Relaxed structures: Fm-3m Cu(100) on Pnma Co2Si(001)

8 cells of Cu(100) on 3 of Co2Si(001), with [001] along [010]; the film is strained by +2.5% and +0.8% in the plane and −2.4% along its normal. The learned potential PET-MAD placed the film on the substrate, for up to three pairs of terminations. DFT then relaxed up to 6 Å on each side of the interface, with the rest of the substrate held and the rest of the film rigid, and the same atoms of each slab alone.

The interface (Co48Cu56Si24), relaxed in r2SCAN+rVV10:
128
Lattice="3.6593 0 0 0 14.3931 0 0 0 38.4" pbc="T T F"
Co 0.914 1.403 6.816
Co 0.914 6.2 6.816
Co 0.914 10.998 6.816
Si 0.912 3.732 6.968
Si 0.912 8.529 6.968
Si 0.912 13.327 6.968
Co 2.743 0.183 7.731
Co 2.743 4.981 7.731
Co 2.743 9.779 7.731
Co 2.741 2.614 8.086
Co 2.741 7.412 8.086
Co 2.741 12.209 8.086
Si 0.913 1.503 9
Si 0.913 6.301 9
Si 0.913 11.098 9
Co 0.914 3.973 9.262
Co 0.914 8.771 9.262
Co 0.914 13.568 9.262
Co 2.743 0.811 10.102
Co 2.743 5.609 10.102
Co 2.743 10.407 10.102
Si 2.745 3.324 10.385
Si 2.745 8.122 10.385
Si 2.745 12.92 10.385
Co 0.915 2.221 11.201
Co 0.915 7.018 11.201
Co 0.915 11.816 11.201
Co 0.914 4.617 11.634
Co 0.914 9.415 11.634
Co 0.914 14.213 11.634
Si 2.744 0.953 12.4
Si 2.744 5.751 12.4
Si 2.744 10.549 12.4
Co 2.744 3.225 12.686
Co 2.744 8.023 12.686
Co 2.744 12.82 12.686
Co 0.915 1.573 13.591
Co 0.915 6.37 13.591
Co 0.915 11.168 13.591
Si 0.915 3.844 13.877
Si 0.915 8.642 13.877
Si 0.915 13.44 13.877
Co 2.745 0.205 14.645
Co 2.745 4.999 14.672
Co 2.745 9.799 14.659
Co 2.745 2.614 15.105
Co 2.745 7.389 15.086
Co 2.745 12.192 15.082
Si 0.915 1.483 15.889
Si 0.915 6.256 15.915
Si 0.915 11.07 15.902
Co 0.916 3.987 16.22
Co 0.915 8.787 16.168
Co 0.915 13.576 16.153
Co 2.745 0.825 16.997
Co 2.745 5.636 17.09
Co 2.745 10.437 17.057
Si 2.745 8.112 17.281
Si 2.745 12.905 17.307
Si 2.745 3.353 17.401
Co 0.916 2.177 18.187
Co 0.916 7.011 18.235
Co 0.916 11.791 18.212
Co 0.916 9.435 18.53
Co 0.916 14.195 18.504
Co 0.916 4.595 18.741
Si 2.745 0.967 19.213
Si 2.746 5.911 19.33
Si 2.746 10.646 19.347
Co 2.746 8.226 19.506
Co 2.746 13.02 19.547
Co 2.747 3.133 19.642
Cu 0.918 6.66 20.866
Cu 0.919 9.738 21.037
Cu 0.918 13.604 21.144
Cu 0.918 2.918 21.231
Cu 2.748 1.08 21.437
Cu 2.749 4.767 21.353
Cu 2.749 11.686 21.436
Cu 2.749 8.17 21.714
Cu 2.749 2.888 23.029
Cu 0.92 4.667 23.033
Cu 0.919 11.813 23.041
Cu 2.749 13.611 23.004
Cu 0.919 1.043 23.053
Cu 2.749 6.36 23.161
Cu 0.919 8.201 23.181
Cu 2.749 10.039 23.15
Cu 2.749 1.035 24.777
Cu 0.92 2.829 24.8
Cu 2.749 4.595 24.821
Cu 2.749 8.219 24.841
Cu 0.92 10.048 24.839
Cu 2.749 11.856 24.803
Cu 0.92 13.634 24.789
Cu 0.92 6.396 24.852
Cu 0.92 1.029 26.553
Cu 2.749 2.828 26.553
Cu 0.92 4.627 26.553
Cu 2.749 6.426 26.553
Cu 0.92 8.225 26.553
Cu 2.749 10.024 26.553
Cu 0.92 11.823 26.553
Cu 2.749 13.623 26.553
Cu 2.749 1.029 28.263
Cu 0.919 2.828 28.263
Cu 2.749 4.628 28.263
Cu 0.919 6.427 28.263
Cu 2.749 8.226 28.263
Cu 0.919 10.025 28.263
Cu 2.749 11.824 28.263
Cu 0.919 13.623 28.263
Cu 0.917 1.028 30.003
Cu 2.746 2.827 30.003
Cu 0.917 4.626 30.003
Cu 2.746 6.425 30.003
Cu 0.917 8.225 30.003
Cu 2.746 10.024 30.003
Cu 0.917 11.823 30.003
Cu 2.746 13.622 30.003
Cu 2.746 1.027 31.679
Cu 0.916 2.827 31.679
Cu 2.746 4.626 31.679
Cu 0.916 6.425 31.679
Cu 2.746 8.224 31.679
Cu 0.916 10.023 31.679
Cu 2.746 11.822 31.679
Cu 0.916 13.621 31.679

The strained slab of Fm-3m Cu(100) alone (Cu56), relaxed in r2SCAN+rVV10:
56
Lattice="3.6593 0 0 0 14.3931 0 0 0 24" pbc="T T F"
Cu 2.755 1.047 6.809
Cu 0.925 2.846 6.809
Cu 2.755 4.646 6.809
Cu 0.925 6.445 6.809
Cu 2.755 8.244 6.809
Cu 0.925 10.043 6.809
Cu 2.755 11.842 6.809
Cu 0.925 13.641 6.809
Cu 0.925 1.047 8.492
Cu 2.755 2.846 8.492
Cu 0.925 4.646 8.492
Cu 2.755 6.445 8.492
Cu 0.925 8.244 8.492
Cu 2.755 10.043 8.492
Cu 0.925 11.842 8.492
Cu 2.755 13.641 8.492
Cu 2.755 1.047 10.248
Cu 0.926 2.846 10.248
Cu 2.755 4.646 10.248
Cu 0.926 6.445 10.248
Cu 2.755 8.244 10.248
Cu 0.926 10.043 10.248
Cu 2.755 11.842 10.248
Cu 0.926 13.641 10.248
Cu 0.926 1.047 11.998
Cu 2.756 2.846 11.998
Cu 0.926 4.646 11.998
Cu 2.756 6.445 11.998
Cu 0.926 8.244 11.998
Cu 2.756 10.043 11.998
Cu 0.926 11.842 11.998
Cu 2.756 13.641 11.998
Cu 2.755 1.048 13.707
Cu 0.925 2.847 13.707
Cu 2.755 4.646 13.707
Cu 0.925 6.445 13.707
Cu 2.755 8.244 13.707
Cu 0.925 10.044 13.707
Cu 2.755 11.843 13.707
Cu 0.925 13.642 13.707
Cu 0.923 1.047 15.448
Cu 2.753 2.846 15.448
Cu 0.923 4.645 15.448
Cu 2.753 6.444 15.448
Cu 0.923 8.243 15.448
Cu 2.753 10.042 15.448
Cu 0.923 11.841 15.448
Cu 2.753 13.641 15.448
Cu 2.752 1.046 17.124
Cu 0.923 2.845 17.124
Cu 2.752 4.644 17.124
Cu 0.923 6.444 17.124
Cu 2.752 8.243 17.124
Cu 0.923 10.042 17.124
Cu 2.752 11.841 17.124
Cu 0.923 13.64 17.124
